Relaxed structures: 4H SiC(10-10) on I-42d AgGaSe2(103)

2 cells of SiC(10-10) on 1 of AgGaSe2(103), with [1-210] along [010]; the film is strained by +4.5% and −2.7% in the plane and +0.2% along its normal. The learned potential PET-MAD placed the film on the substrate, for up to three pairs of terminations. DFT then relaxed up to 6 Å on each side of the interface, with the rest of the substrate held and the rest of the film rigid, and the same atoms of each slab alone.

The interface (16 Ag, 56 C, 16 Ga, 32 Se and 56 Si atoms), relaxed in r2SCAN+rVV10:
176
Lattice="5.9815 0 0 -2.9908 10.5121 0 0 0 56" pbc="T T F"
Se -2.026 8.369 6.673
Se 4.456 4.086 7.141
Ag -0.163 9.803 7.423
Ag -0.578 6.463 7.738
Ga -0.436 2.608 8.476
Se 4.719 0.373 8.636
Ga 3.057 8.787 8.798
Se 1.507 6.953 9.309
Ag 3.279 4.878 9.355
Se 1.344 2.982 10.009
Ag 2.841 0.858 10.481
Se -1.526 9.169 10.751
Ga 0.045 7.377 11.181
Se -1.341 5.42 11.57
Ga 0 3.457 11.976
Se 4.486 1.624 12.461
Ag 2.991 9.989 12.755
Se 1.311 8 13.145
Ag 2.991 6.01 13.534
Se 1.495 3.863 13.828
Ga 2.991 2.03 14.313
Se 1.679 0.04 14.703
Ga 0 8.562 15.093
Se -1.495 6.73 15.578
Ag 0 4.583 15.872
Se 4.302 2.593 16.261
Ag 0 0.603 16.651
Se 1.495 8.968 16.945
Ga 2.991 7.135 17.43
Se 1.679 5.146 17.82
Ga 2.991 3.156 18.209
Se 1.495 1.323 18.695
Ag 0 9.688 18.988
Se -1.679 7.698 19.378
Ag 0 5.708 19.768
Se 4.486 3.561 20.061
Ga 0 1.729 20.547
Se 1.679 10.251 20.936
Ga 2.991 8.261 21.326
Se 1.495 6.428 21.812
Ag 2.991 4.281 22.105
Se 1.311 2.291 22.495
Ag 2.991 0.301 22.884
Se -1.495 8.667 23.178
Ga 0 6.834 23.664
Se -1.311 4.844 24.053
Ga 0 2.854 24.443
Se 4.486 1.021 24.928
Ag 2.991 9.387 25.222
Se 1.213 7.519 25.645
Ag 2.69 5.417 25.674
Se 1.546 3.175 26.258
Ga 3.01 1.295 26.834
Se -1.448 9.963 27.234
Se -1.616 6.107 27.665
Ga -0.136 7.999 27.663
Ag -0.274 3.925 27.892
Se 4.167 2.103 28.84
Se 1.484 8.123 29.494
Se 1.409 4.61 29.892
Ga 3.633 5.899 29.875
Se 1.99 0 30.449
Ag 5.311 0.325 30.405
Ga 2.479 2.419 30.674
C 1.086 5.392 31.709
Si 1.059 7.331 31.684
C 4.057 5.392 31.777
Si -1.936 7.307 31.755
Si -0.444 4.622 32.527
C -0.429 2.761 32.591
C 2.56 2.821 32.612
Si 2.589 4.717 32.641
C -0.42 8.029 32.572
C 2.535 8.036 32.597
Si -0.502 9.938 32.646
Si 2.535 9.936 32.686
Si 1.034 2.112 33.439
Si 4.073 2.119 33.421
C 1.03 0.132 33.538
C 4.002 0.146 33.464
C -0.425 5.382 34.323
C 2.548 5.407 34.381
Si -0.432 7.316 34.355
Si 2.548 7.339 34.38
C 4.042 2.759 35.244
Si 1.051 4.704 35.248
Si 4.06 4.708 35.24
C 1.061 2.76 35.25
C -1.93 8.023 35.252
C 1.05 8.027 35.261
Si -1.947 9.971 35.29
Si 1.038 9.97 35.269
Si -0.443 2.097 36.145
Si 2.551 2.097 36.148
C 2.543 0.136 36.171
C 5.525 0.131 36.167
C 1.052 5.384 37.013
C 4.043 5.384 37.013
Si -1.936 7.34 37.023
Si 1.055 7.34 37.023
C -0.442 2.761 37.926
C 2.548 2.761 37.926
Si -0.443 4.711 37.918
Si 2.547 4.711 37.918
C -0.44 8.018 37.928
C 2.551 8.018 37.928
Si -0.44 9.968 37.931
Si 2.551 9.968 37.931
C 1.056 0.128 38.836
C 4.046 0.128 38.836
Si 1.053 2.083 38.831
Si 4.043 2.083 38.831
C -0.443 5.384 39.681
C 2.547 5.384 39.681
Si -0.441 7.34 39.692
Si 2.55 7.34 39.692
C 1.053 2.761 40.594
C 4.044 2.761 40.594
Si 1.052 4.711 40.587
Si 4.043 4.711 40.587
C -1.935 8.018 40.596
C 1.056 8.018 40.596
Si -1.936 9.968 40.599
Si 1.055 9.968 40.599
C 2.551 0.128 41.505
C 5.542 0.128 41.505
Si -0.443 2.083 41.499
Si 2.548 2.083 41.499
C 1.052 5.384 42.35
C 4.043 5.384 42.35
Si -1.936 7.34 42.361
Si 1.055 7.34 42.361
C -0.442 2.761 43.263
C 2.548 2.761 43.263
Si -0.443 4.711 43.256
Si 2.547 4.711 43.256
C -0.44 8.018 43.265
C 2.551 8.018 43.265
Si -0.44 9.968 43.268
Si 2.551 9.968 43.268
C 1.056 0.128 44.174
C 4.046 0.128 44.174
Si 1.053 2.083 44.168
Si 4.043 2.083 44.168
C -0.443 5.396 45.038
C 2.548 5.396 45.038
Si -0.442 7.377 45.042
Si 2.549 7.377 45.042
Si 1.052 4.715 45.89
Si 4.043 4.715 45.89
C -1.936 8.024 45.926
C 1.054 8.024 45.926
Si -1.938 9.968 45.945
Si 1.053 9.968 45.945
C 1.054 2.786 45.962
C 4.045 2.786 45.962
C 2.549 0.145 46.818
C 5.539 0.145 46.818
Si -0.442 2.019 46.783
Si 2.549 2.019 46.783
C 1.049 5.421 47.755
C 4.039 5.421 47.755
Si -1.942 7.457 47.79
Si 1.049 7.457 47.79
Si -0.448 4.634 48.371
Si 2.543 4.634 48.371
C -0.446 8.124 48.504
C 2.544 8.124 48.504
C -0.446 2.844 48.715
C 2.545 2.844 48.715
Si -0.444 9.939 48.702
Si 2.546 9.939 48.702
C 1.051 0.236 49.338
C 4.042 0.236 49.338
Si 1.049 1.946 49.299
Si 4.04 1.946 49.299

The strained slab of 4H SiC(10-10) alone (56 C and 56 Si atoms), relaxed in r2SCAN+rVV10:
112
Lattice="5.9815 0 0 -2.9908 10.5121 0 0 0 30.72" pbc="T T F"
C 1.031 5.509 6.617
C 4.022 5.51 6.617
Si -1.96 7.226 6.67
Si 1.031 7.226 6.67
Si -0.465 4.685 7.254
Si 2.526 4.685 7.254
C -0.464 8.123 7.27
C 2.526 8.123 7.27
C -0.465 2.842 7.39
C 2.526 2.842 7.39
Si -0.464 9.97 7.546
Si 2.527 9.97 7.546
C 1.031 0.199 8.238
C 4.022 0.199 8.238
Si 1.03 2.209 8.156
Si 4.021 2.209 8.156
C -0.464 5.394 9.124
C 2.526 5.394 9.124
Si -0.464 7.295 9.154
Si 2.527 7.295 9.154
C 1.03 2.765 10.02
C 4.021 2.765 10.02
Si 1.031 4.71 10.003
Si 4.022 4.71 10.003
C -1.959 8.044 10.004
C 1.032 8.044 10.004
Si -1.96 9.979 10.056
Si 1.031 9.979 10.056
C 2.526 0.146 10.927
C 5.517 0.146 10.927
Si -0.465 2.126 10.907
Si 2.526 2.126 10.907
C 1.029 5.387 11.78
C 4.02 5.387 11.78
Si -1.959 7.342 11.79
Si 1.032 7.342 11.79
C -0.465 2.764 12.693
C 2.525 2.764 12.693
Si -0.466 4.713 12.685
Si 2.524 4.713 12.685
C -0.463 8.02 12.695
C 2.528 8.02 12.695
Si -0.463 9.97 12.698
Si 2.528 9.97 12.698
C 1.033 0.131 13.603
C 4.024 0.131 13.603
Si 1.03 2.086 13.598
Si 4.02 2.086 13.598
C -0.466 5.387 14.449
C 2.524 5.387 14.449
Si -0.464 7.342 14.459
Si 2.527 7.342 14.459
C 1.03 2.764 15.362
C 4.021 2.764 15.362
Si 1.029 4.713 15.354
Si 4.02 4.713 15.354
C -1.958 8.02 15.364
C 1.033 8.02 15.364
Si -1.959 9.97 15.367
Si 1.032 9.97 15.367
C 2.528 0.131 16.272
C 5.519 0.131 16.272
Si -0.466 2.086 16.267
Si 2.525 2.086 16.267
C 1.029 5.387 17.117
C 4.02 5.387 17.117
Si -1.959 7.342 17.128
Si 1.032 7.342 17.128
C -0.465 2.764 18.03
C 2.525 2.764 18.03
Si -0.466 4.713 18.023
Si 2.524 4.713 18.023
C -0.463 8.02 18.032
C 2.528 8.02 18.032
Si -0.463 9.97 18.035
Si 2.528 9.97 18.035
C 1.033 0.131 18.941
C 4.024 0.131 18.941
Si 1.03 2.086 18.935
Si 4.02 2.086 18.935
C -0.466 5.398 19.805
C 2.525 5.398 19.805
Si -0.465 7.38 19.809
Si 2.526 7.38 19.809
C 1.031 2.788 20.729
C 4.022 2.788 20.729
Si 1.029 4.718 20.657
Si 4.02 4.718 20.657
C -1.959 8.027 20.693
C 1.031 8.027 20.693
Si -1.961 9.971 20.712
Si 1.03 9.971 20.712
Si -0.465 2.021 21.55
Si 2.526 2.021 21.55
C 2.526 0.148 21.585
C 5.516 0.148 21.585
C 1.026 5.423 22.522
C 4.016 5.423 22.522
Si -1.964 7.46 22.557
Si 1.026 7.46 22.557
Si -0.47 4.637 23.138
Si 2.52 4.637 23.138
C -0.469 8.127 23.271
C 2.521 8.127 23.271
C -0.469 2.847 23.482
C 2.522 2.847 23.482
Si -0.468 9.942 23.469
Si 2.523 9.942 23.469
C 1.028 0.239 24.105
C 4.019 0.239 24.105
Si 1.026 1.948 24.066
Si 4.017 1.948 24.066

The interface (16 Ag, 56 C, 16 Ga, 32 Se and 56 Si atoms), relaxed in r2SCAN+rVV10:
176
Lattice="5.9815 0 0 -2.9908 10.5121 0 0 0 57.6" pbc="T T F"
Se 1.321 9.375 7.16
Se 1.676 5.688 8.222
Ga 2.454 7.963 8.47
Se 1.501 1.928 9.289
Ag 0.335 10.357 9.309
Ga 2.653 3.962 9.481
Se -1.708 8.417 9.95
Ag 0.046 6.455 10.192
Se 4.632 4.233 10.717
Ga 0.023 2.232 11.153
Se 4.624 0.317 11.553
Ga 3.011 8.865 11.939
Se 1.475 7.037 12.385
Ag 2.985 4.894 12.684
Se 1.311 2.894 13.109
Ag 2.991 0.905 13.498
Se -1.495 9.27 13.792
Ga 0 7.437 14.277
Se -1.311 5.447 14.667
Ga 0 3.457 15.057
Se 4.486 1.624 15.542
Ag 2.991 9.989 15.836
Se 1.311 8 16.225
Ag 2.991 6.01 16.615
Se 1.495 3.863 16.909
Ga 2.991 2.03 17.394
Se 1.679 0.04 17.784
Ga 0 8.562 18.173
Se -1.495 6.73 18.659
Ag 0 4.583 18.953
Se 4.302 2.593 19.342
Ag 0 0.603 19.732
Se 1.495 8.968 20.026
Ga 2.991 7.135 20.511
Se 1.679 5.146 20.901
Ga 2.991 3.156 21.29
Se 1.495 1.323 21.776
Ag 0 9.688 22.069
Se -1.679 7.698 22.459
Ag 0 5.708 22.849
Se 4.486 3.561 23.142
Ga 0 1.729 23.628
Se 1.679 10.251 24.017
Ga 2.991 8.261 24.407
Se 1.495 6.428 24.892
Ag 2.991 4.281 25.186
Se 1.311 2.291 25.576
Ag 2.991 0.301 25.965
Se -1.495 8.667 26.259
Ga -0.001 6.791 26.774
Se 4.556 4.922 27.203
Ga -0.071 2.978 27.444
Se 4.584 0.998 27.941
Ag 3.036 9.313 28.261
Se 1.139 7.661 28.83
Se 1.707 3.432 29.017
Ga 2.842 1.388 29.51
Se -1.47 10.01 30.269
Se -1.037 5.414 30.556
Ag 2.595 6.676 30.748
Ga -0.385 7.817 30.8
Ag 0.839 2.693 31.311
Se 4.138 2.298 31.478
Ag 5.634 0.208 32.04
Si -0.559 5.672 32.817
C -0.462 7.558 32.813
C 2.502 7.456 32.934
Si 2.478 5.685 33.081
Si 0.967 2.94 33.709
C 0.937 4.891 33.665
C 3.984 4.873 33.727
Si -1.974 8.232 33.661
Si 1.016 8.244 33.674
C 1.07 10.108 33.748
Si 3.977 2.958 33.761
C -2.025 10.096 33.79
Si 2.514 0.312 34.477
C -0.518 2.263 34.632
C 2.481 2.271 34.584
Si 5.487 0.276 34.674
Si 0.976 5.612 35.494
Si 3.986 5.597 35.512
C -1.98 7.529 35.468
C 0.994 7.539 35.478
C -0.493 10.172 36.34
Si -0.505 2.949 36.392
Si 2.486 2.943 36.376
C -0.503 4.894 36.383
C 2.478 4.897 36.369
Si -0.495 8.223 36.363
Si 2.497 8.21 36.367
C 2.496 10.156 36.436
Si 1.009 0.318 37.276
Si 3.981 0.318 37.279
C 0.995 2.279 37.284
C 3.981 2.28 37.291
Si -0.499 5.581 38.147
Si 2.492 5.581 38.147
C -0.502 7.536 38.136
C 2.489 7.536 38.136
Si -1.998 8.21 39.042
Si 0.993 8.21 39.042
C -1.996 10.159 39.049
C 0.994 10.159 39.049
Si 0.997 2.953 39.054
Si 3.987 2.953 39.054
C 0.997 4.903 39.051
C 3.988 4.903 39.051
Si 2.489 0.325 39.954
Si 5.48 0.325 39.954
C -0.498 2.28 39.96
C 2.493 2.28 39.96
Si 0.996 5.581 40.816
Si 3.987 5.581 40.816
C -1.998 7.536 40.805
C 0.993 7.536 40.805
Si -0.499 2.953 41.723
Si 2.492 2.953 41.723
C -0.498 4.903 41.72
C 2.492 4.903 41.72
Si -0.502 8.21 41.711
Si 2.489 8.21 41.711
C -0.501 10.159 41.718
C 2.49 10.159 41.718
Si 0.994 0.325 42.623
Si 3.985 0.325 42.623
C 0.997 2.28 42.629
C 3.988 2.28 42.629
Si -0.499 5.581 43.485
Si 2.492 5.581 43.485
C -0.502 7.536 43.474
C 2.489 7.536 43.474
Si 0.997 2.953 44.392
Si 3.987 2.953 44.392
C 0.997 4.903 44.389
C 3.988 4.903 44.389
Si -1.998 8.21 44.379
Si 0.993 8.21 44.379
C -1.996 10.159 44.387
C 0.994 10.159 44.387
Si 2.489 0.325 45.292
Si 5.48 0.325 45.292
C -0.498 2.28 45.297
C 2.493 2.28 45.297
Si 0.995 5.543 46.166
Si 3.986 5.543 46.166
C -1.997 7.525 46.162
C 0.994 7.525 46.162
C -0.5 4.896 47.049
C 2.491 4.896 47.049
Si -0.502 8.205 47.014
Si 2.489 8.205 47.014
Si -0.501 2.952 47.069
Si 2.49 2.952 47.069
C -0.5 10.134 47.086
C 2.491 10.134 47.086
Si 0.995 0.39 47.907
Si 3.986 0.39 47.907
C 0.995 2.263 47.942
C 3.985 2.263 47.942
Si -0.505 5.463 48.914
Si 2.486 5.463 48.914
C -0.505 7.5 48.879
C 2.485 7.5 48.879
Si -2.002 8.286 49.495
Si 0.989 8.286 49.495
C 0.99 4.796 49.627
C 3.981 4.796 49.627
Si 0.992 2.981 49.826
Si 3.983 2.981 49.826
C -2 10.076 49.839
C 0.991 10.076 49.839
Si 2.486 0.463 50.422
Si 5.477 0.463 50.422
C -0.503 2.172 50.462
C 2.488 2.172 50.462
